Relaxed surfaces of CoNi8Cu6 (P-3m1)

Miller indices refer to the conventional cell with roughly a = 2.5 Å, c = 30.5 Å. A slab's termination, or an adsorbate's site, needn't be the most stable one. Unless it was free, the lattice is the bulk crystal's, which may come from another functional.

A (0001) slab (1 Co, 6 Cu and 8 Ni atoms, net moment 7.3 μB), relaxed in r2SCAN:
15
Lattice="2.4824 0 0 -1.2412 2.1498 0 0 0 42.6173" pbc="T T F"
Cu 1.241 0.717 7.091
Cu 0 0 9.164
Cu 0 1.433 11.25
Ni 1.241 0.717 13.306
Ni 0 0 15.293
Ni 0 1.433 17.287
Ni 1.241 0.717 19.302
Co 0 0 21.309
Ni 0 1.433 23.316
Ni 1.241 0.717 25.33
Ni 0 0 27.324
Ni 0 1.433 29.311
Cu 1.241 0.717 31.367
Cu 0 0 33.453
Cu 0 1.433 35.526

A (0001) slab with H added as an adsorbate (4 Co, 24 Cu, 1 H and 32 Ni atoms, net moment 30.3 μB), relaxed in r2SCAN with the first 52 atoms held:
61
Lattice="4.9648 0 0 -2.4824 4.2996 0 0 0 42.6173" pbc="T T F"
Cu 1.241 0.717 5.841
Cu 3.724 0.717 5.841
Cu 0 2.866 5.841
Cu 2.482 2.866 5.841
Cu 0 0 7.914
Cu 2.482 0 7.914
Cu -1.241 2.15 7.914
Cu 1.241 2.15 7.914
Cu 0 1.433 10
Cu 2.482 1.433 10
Cu -1.241 3.583 10
Cu 1.241 3.583 10
Ni 1.241 0.717 12.056
Ni 3.724 0.717 12.056
Ni 0 2.866 12.056
Ni 2.482 2.866 12.056
Ni 0 0 14.043
Ni 2.482 0 14.043
Ni -1.241 2.15 14.043
Ni 1.241 2.15 14.043
Ni 0 1.433 16.037
Ni 2.482 1.433 16.037
Ni -1.241 3.583 16.037
Ni 1.241 3.583 16.037
Ni 1.241 0.717 18.052
Ni 3.724 0.717 18.052
Ni 0 2.866 18.052
Ni 2.482 2.866 18.052
Co 0 0 20.059
Co 2.482 0 20.059
Co -1.241 2.15 20.059
Co 1.241 2.15 20.059
Ni 0 1.433 22.066
Ni 2.482 1.433 22.066
Ni -1.241 3.583 22.066
Ni 1.241 3.583 22.066
Ni 1.241 0.717 24.08
Ni 3.724 0.717 24.08
Ni 0 2.866 24.08
Ni 2.482 2.866 24.08
Ni 0 0 26.074
Ni 2.482 0 26.074
Ni -1.241 2.15 26.074
Ni 1.241 2.15 26.074
Ni 0 1.433 28.061
Ni 2.482 1.433 28.061
Ni -1.241 3.583 28.061
Ni 1.241 3.583 28.061
Cu 1.241 0.717 30.117
Cu 3.724 0.717 30.117
Cu 0 2.866 30.117
Cu 2.482 2.866 30.117
Cu 0 0 32.182
Cu 2.482 0 32.182
Cu 1.241 2.15 32.182
Cu -1.241 2.15 32.274
Cu 1.241 3.583 34.226
Cu 0.002 1.432 34.324
Cu 2.481 1.432 34.324
Cu -1.241 3.585 34.324
H 1.241 0.717 35.278

A (0001) slab with H added as an adsorbate (4 Co, 24 Cu, 1 H and 32 Ni atoms, net moment 30.3 μB), relaxed in r2SCAN with the first 52 atoms held:
61
Lattice="4.9648 0 0 -2.4824 4.2996 0 0 0 42.6173" pbc="T T F"
Cu 1.241 0.717 5.841
Cu 3.724 0.717 5.841
Cu 0 2.866 5.841
Cu 2.482 2.866 5.841
Cu 0 0 7.914
Cu 2.482 0 7.914
Cu -1.241 2.15 7.914
Cu 1.241 2.15 7.914
Cu 0 1.433 10
Cu 2.482 1.433 10
Cu -1.241 3.583 10
Cu 1.241 3.583 10
Ni 1.241 0.717 12.056
Ni 3.724 0.717 12.056
Ni 0 2.866 12.056
Ni 2.482 2.866 12.056
Ni 0 0 14.043
Ni 2.482 0 14.043
Ni -1.241 2.15 14.043
Ni 1.241 2.15 14.043
Ni 0 1.433 16.037
Ni 2.482 1.433 16.037
Ni -1.241 3.583 16.037
Ni 1.241 3.583 16.037
Ni 1.241 0.717 18.052
Ni 3.724 0.717 18.052
Ni 0 2.866 18.052
Ni 2.482 2.866 18.052
Co 0 0 20.059
Co 2.482 0 20.059
Co -1.241 2.15 20.059
Co 1.241 2.15 20.059
Ni 0 1.433 22.066
Ni 2.482 1.433 22.066
Ni -1.241 3.583 22.066
Ni 1.241 3.583 22.066
Ni 1.241 0.717 24.08
Ni 3.724 0.717 24.08
Ni 0 2.866 24.08
Ni 2.482 2.866 24.08
Ni 0 0 26.074
Ni 2.482 0 26.074
Ni -1.241 2.15 26.074
Ni 1.241 2.15 26.074
Ni 0 1.433 28.061
Ni 2.482 1.433 28.061
Ni -1.241 3.583 28.061
Ni 1.241 3.583 28.061
Cu 1.241 0.717 30.117
Cu 3.724 0.717 30.117
Cu 0 2.866 30.117
Cu 2.482 2.866 30.117
Cu 0 0 32.152
Cu -1.239 2.151 32.223
Cu 1.239 2.151 32.223
Cu 0 4.297 32.223
Cu 0 1.431 34.315
Cu 2.482 1.433 34.266
Cu -1.243 3.584 34.315
Cu 1.243 3.584 34.315
H 0 0 35.276

A (0001) slab with S added as an adsorbate (4 Co, 24 Cu, 32 Ni and 1 S atoms, net moment 30.2 μB), relaxed in r2SCAN with the first 52 atoms held:
61
Lattice="4.9648 0 0 -2.4824 4.2996 0 0 0 42.6173" pbc="T T F"
Cu 1.241 0.717 5.841
Cu 3.724 0.717 5.841
Cu 0 2.866 5.841
Cu 2.482 2.866 5.841
Cu 0 0 7.914
Cu 2.482 0 7.914
Cu -1.241 2.15 7.914
Cu 1.241 2.15 7.914
Cu 0 1.433 10
Cu 2.482 1.433 10
Cu -1.241 3.583 10
Cu 1.241 3.583 10
Ni 1.241 0.717 12.056
Ni 3.724 0.717 12.056
Ni 0 2.866 12.056
Ni 2.482 2.866 12.056
Ni 0 0 14.043
Ni 2.482 0 14.043
Ni -1.241 2.15 14.043
Ni 1.241 2.15 14.043
Ni 0 1.433 16.037
Ni 2.482 1.433 16.037
Ni -1.241 3.583 16.037
Ni 1.241 3.583 16.037
Ni 1.241 0.717 18.052
Ni 3.724 0.717 18.052
Ni 0 2.866 18.052
Ni 2.482 2.866 18.052
Co 0 0 20.059
Co 2.482 0 20.059
Co -1.241 2.15 20.059
Co 1.241 2.15 20.059
Ni 0 1.433 22.066
Ni 2.482 1.433 22.066
Ni -1.241 3.583 22.066
Ni 1.241 3.583 22.066
Ni 1.241 0.717 24.08
Ni 3.724 0.717 24.08
Ni 0 2.866 24.08
Ni 2.482 2.866 24.08
Ni 0 0 26.074
Ni 2.482 0 26.074
Ni -1.241 2.15 26.074
Ni 1.241 2.15 26.074
Ni 0 1.433 28.061
Ni 2.482 1.433 28.061
Ni -1.241 3.583 28.061
Ni 1.241 3.583 28.061
Cu 1.241 0.717 30.117
Cu 3.724 0.717 30.117
Cu 0 2.866 30.117
Cu 2.482 2.866 30.117
Cu -1.241 2.151 32.198
Cu -2.482 4.299 32.198
Cu -0.001 4.299 32.198
Cu 1.241 2.15 32.257
Cu 0.028 1.449 34.317
Cu 2.455 1.449 34.317
Cu -1.241 3.583 34.252
Cu 1.241 3.551 34.317
S 3.724 0.717 35.957

A (0001) slab with S added as an adsorbate (4 Co, 24 Cu, 32 Ni and 1 S atoms, net moment 30.2 μB), relaxed in r2SCAN with the first 52 atoms held:
61
Lattice="4.9648 0 0 -2.4824 4.2996 0 0 0 42.6173" pbc="T T F"
Cu 1.241 0.717 5.841
Cu 3.724 0.717 5.841
Cu 0 2.866 5.841
Cu 2.482 2.866 5.841
Cu 0 0 7.914
Cu 2.482 0 7.914
Cu -1.241 2.15 7.914
Cu 1.241 2.15 7.914
Cu 0 1.433 10
Cu 2.482 1.433 10
Cu -1.241 3.583 10
Cu 1.241 3.583 10
Ni 1.241 0.717 12.056
Ni 3.724 0.717 12.056
Ni 0 2.866 12.056
Ni 2.482 2.866 12.056
Ni 0 0 14.043
Ni 2.482 0 14.043
Ni -1.241 2.15 14.043
Ni 1.241 2.15 14.043
Ni 0 1.433 16.037
Ni 2.482 1.433 16.037
Ni -1.241 3.583 16.037
Ni 1.241 3.583 16.037
Ni 1.241 0.717 18.052
Ni 3.724 0.717 18.052
Ni 0 2.866 18.052
Ni 2.482 2.866 18.052
Co 0 0 20.059
Co 2.482 0 20.059
Co -1.241 2.15 20.059
Co 1.241 2.15 20.059
Ni 0 1.433 22.066
Ni 2.482 1.433 22.066
Ni -1.241 3.583 22.066
Ni 1.241 3.583 22.066
Ni 1.241 0.717 24.08
Ni 3.724 0.717 24.08
Ni 0 2.866 24.08
Ni 2.482 2.866 24.08
Ni 0 0 26.074
Ni 2.482 0 26.074
Ni -1.241 2.15 26.074
Ni 1.241 2.15 26.074
Ni 0 1.433 28.061
Ni 2.482 1.433 28.061
Ni -1.241 3.583 28.061
Ni 1.241 3.583 28.061
Cu 1.241 0.717 30.117
Cu 3.724 0.717 30.117
Cu 0 2.866 30.117
Cu 2.482 2.866 30.117
Cu 0 0 32.174
Cu -1.238 2.152 32.223
Cu 1.238 2.152 32.223
Cu 0 4.296 32.223
Cu 2.482 1.433 34.306
Cu 0 1.458 34.306
Cu -1.219 3.57 34.306
Cu 1.219 3.57 34.306
S 0 0 35.961
